Relaxed surfaces of CoTe3 (Pnnm)

Miller indices refer to the conventional cell with roughly a = 5.2 Å, b = 6.2 Å, c = 11.6 Å. A slab's termination, or an adsorbate's site, needn't be the most stable one. Unless it was free, the lattice is the bulk crystal's, which may come from another functional.

A (010) slab (8 Co and 24 Te atoms), relaxed in r2SCAN:
32
Lattice="5.313 0 0 0 11.6383 0 0 0 25.5155" pbc="T T F"
Te 2.237 0 6.584
Te 0.918 3.255 7.001
Te 0.918 8.383 7.001
Co 2.625 1.906 8.241
Co 2.625 9.732 8.241
Te 4.229 0 8.506
Te 4.156 3.805 8.791
Te 4.156 7.833 8.791
Te 1.386 5.819 10.244
Te 1.449 1.961 10.339
Te 1.449 9.678 10.339
Co 5.248 3.85 11.145
Co 5.248 7.788 11.145
Te 3.763 5.819 11.907
Te 3.708 1.949 12.058
Te 3.708 9.689 12.058
Te 1.051 3.87 13.458
Te 1.051 7.768 13.458
Te 1.106 0 13.609
Co 2.592 1.969 14.37
Co 2.592 9.669 14.37
Te 4.106 3.858 15.177
Te 4.106 7.78 15.177
Te 4.042 0 15.271
Te 1.5 2.014 16.724
Te 1.5 9.625 16.724
Te 1.573 5.819 17.009
Co 5.282 3.913 17.274
Co 5.282 7.725 17.274
Te 3.574 2.564 18.515
Te 3.574 9.074 18.515
Te 4.893 5.819 18.932

A (010) slab with CO2H added as an adsorbate (1 C, 16 Co, 1 H, 2 O and 48 Te atoms), relaxed in r2SCAN with the first 32 atoms held:
68
Lattice="10.6261 0 0 0 11.6383 0 0 0 25.5155" pbc="T T F"
Te 2.237 0 5.334
Te 7.55 0 5.334
Te 0.918 3.255 5.751
Te 6.231 3.255 5.751
Te 0.918 8.383 5.751
Te 6.231 8.383 5.751
Co 2.625 1.906 6.991
Co 7.938 1.906 6.991
Co 2.625 9.732 6.991
Co 7.938 9.732 6.991
Te 4.229 0 7.256
Te 9.542 0 7.256
Te 4.156 3.805 7.541
Te 9.469 3.805 7.541
Te 4.156 7.833 7.541
Te 9.469 7.833 7.541
Te 1.386 5.819 8.994
Te 6.699 5.819 8.994
Te 1.449 1.961 9.089
Te 6.762 1.961 9.089
Te 1.449 9.678 9.089
Te 6.762 9.678 9.089
Co 5.248 3.85 9.895
Co 10.561 3.85 9.895
Co 5.248 7.788 9.895
Co 10.561 7.788 9.895
Te 3.763 5.819 10.657
Te 9.076 5.819 10.657
Te 3.708 1.949 10.808
Te 9.021 1.949 10.808
Te 3.708 9.689 10.808
Te 9.021 9.689 10.808
Te 1.067 3.868 12.204
Te 6.377 3.867 12.186
Te 1.067 7.773 12.207
Te 6.354 7.773 12.207
Te 1.12 0.006 12.373
Te 6.405 0.007 12.367
Co 2.608 1.975 13.135
Co 7.903 1.97 13.117
Co 2.6 9.675 13.148
Co 7.894 9.673 13.117
Te 4.133 3.88 13.914
Te 9.425 3.859 13.904
Te 4.112 7.761 13.946
Te 9.412 7.782 13.896
Te 4.034 0.006 14.031
Te 9.368 11.635 14.031
Te 6.777 2.011 15.444
Te 1.541 2.076 15.509
Te 6.909 5.852 15.477
Te 6.791 9.614 15.473
Te 1.475 9.65 15.488
Te 1.486 5.858 15.939
Co 10.525 3.919 16.028
Co 5.337 3.963 16.008
Co 10.529 7.769 16.014
Co 5.32 7.674 16.078
Te 8.876 2.47 17.219
Te 8.911 9.232 17.242
Te 3.546 2.875 17.306
Te 9.485 5.856 17.272
Te 3.534 8.81 17.393
H 5.688 10.867 17.399
Te 5.144 5.773 17.757
O 5.148 11.4 18.017
C 3.922 10.905 18.12
O 3.025 11.466 18.667

A (010) slab with CO2H added as an adsorbate (1 C, 16 Co, 1 H, 2 O and 48 Te atoms), relaxed in r2SCAN with the first 32 atoms held:
68
Lattice="10.6261 0 0 0 11.6383 0 0 0 25.5155" pbc="T T F"
Te 2.237 0 5.334
Te 7.55 0 5.334
Te 0.918 3.255 5.751
Te 6.231 3.255 5.751
Te 0.918 8.383 5.751
Te 6.231 8.383 5.751
Co 2.625 1.906 6.991
Co 7.938 1.906 6.991
Co 2.625 9.732 6.991
Co 7.938 9.732 6.991
Te 4.229 0 7.256
Te 9.542 0 7.256
Te 4.156 3.805 7.541
Te 9.469 3.805 7.541
Te 4.156 7.833 7.541
Te 9.469 7.833 7.541
Te 1.386 5.819 8.994
Te 6.699 5.819 8.994
Te 1.449 1.961 9.089
Te 6.762 1.961 9.089
Te 1.449 9.678 9.089
Te 6.762 9.678 9.089
Co 5.248 3.85 9.895
Co 10.561 3.85 9.895
Co 5.248 7.788 9.895
Co 10.561 7.788 9.895
Te 3.763 5.819 10.657
Te 9.076 5.819 10.657
Te 3.708 1.949 10.808
Te 9.021 1.949 10.808
Te 3.708 9.689 10.808
Te 9.021 9.689 10.808
Te 1.072 3.865 12.204
Te 6.378 3.865 12.189
Te 1.061 7.772 12.207
Te 6.363 7.771 12.199
Te 1.12 0 12.382
Te 6.409 0.005 12.364
Co 2.613 1.968 13.137
Co 7.905 1.97 13.123
Co 2.609 9.668 13.137
Co 7.89 9.668 13.123
Te 4.136 3.87 13.916
Te 9.437 3.856 13.912
Te 4.114 7.746 13.917
Te 9.409 7.791 13.906
Te 4.043 0.002 14.024
Te 9.36 11.634 14.038
Te 6.767 2.013 15.455
Te 1.548 2.066 15.517
Te 6.915 5.841 15.453
Te 1.532 9.615 15.506
Te 6.762 9.629 15.471
Co 10.54 3.92 16.037
Co 5.33 3.979 16.019
Te 1.51 5.862 15.95
Co 10.535 7.759 16.016
Co 5.31 7.653 16.055
Te 8.881 2.472 17.219
Te 8.892 9.212 17.218
Te 3.55 2.853 17.321
Te 9.465 5.851 17.255
Te 3.575 8.736 17.366
O 4.005 10.802 17.607
Te 5.179 5.799 17.78
C 4.956 10.896 18.499
H 5.251 0.302 18.688
O 5.471 9.947 19.061

A (010) slab (16 Co and 48 Te atoms), relaxed in r2SCAN with the first 32 atoms held:
64
Lattice="10.6261 0 0 0 11.6383 0 0 0 25.5155" pbc="T T F"
Te 2.237 0 5.334
Te 7.55 0 5.334
Te 0.918 3.255 5.751
Te 6.231 3.255 5.751
Te 0.918 8.383 5.751
Te 6.231 8.383 5.751
Co 2.625 1.906 6.991
Co 7.938 1.906 6.991
Co 2.625 9.732 6.991
Co 7.938 9.732 6.991
Te 4.229 0 7.256
Te 9.542 0 7.256
Te 4.156 3.805 7.541
Te 9.469 3.805 7.541
Te 4.156 7.833 7.541
Te 9.469 7.833 7.541
Te 1.386 5.819 8.994
Te 6.699 5.819 8.994
Te 1.449 1.961 9.089
Te 6.762 1.961 9.089
Te 1.449 9.678 9.089
Te 6.762 9.678 9.089
Co 5.248 3.85 9.895
Co 10.561 3.85 9.895
Co 5.248 7.788 9.895
Co 10.561 7.788 9.895
Te 3.763 5.819 10.657
Te 9.076 5.819 10.657
Te 3.708 1.949 10.808
Te 9.021 1.949 10.808
Te 3.708 9.689 10.808
Te 9.021 9.689 10.808
Te 1.052 3.869 12.207
Te 6.365 3.869 12.208
Te 1.052 7.769 12.207
Te 6.365 7.769 12.208
Te 1.106 0 12.359
Te 6.42 0 12.361
Co 2.592 1.968 13.121
Co 7.906 1.97 13.122
Co 2.592 9.669 13.121
Co 7.906 9.669 13.122
Te 4.106 3.857 13.927
Te 9.42 3.86 13.926
Te 4.106 7.78 13.927
Te 9.42 7.779 13.926
Te 4.043 0 14.022
Te 9.355 0 14.022
Te 1.495 2.011 15.472
Te 6.813 2.015 15.476
Te 1.495 9.626 15.472
Te 6.813 9.622 15.476
Te 1.575 5.819 15.746
Te 6.881 5.819 15.763
Co 5.277 3.912 16.027
Co 10.596 3.915 16.024
Co 5.277 7.725 16.027
Co 10.596 7.723 16.024
Te 3.57 2.559 17.263
Te 8.887 2.571 17.266
Te 3.57 9.079 17.263
Te 8.886 9.066 17.267
Te 4.882 5.819 17.681
Te 10.227 5.819 17.688
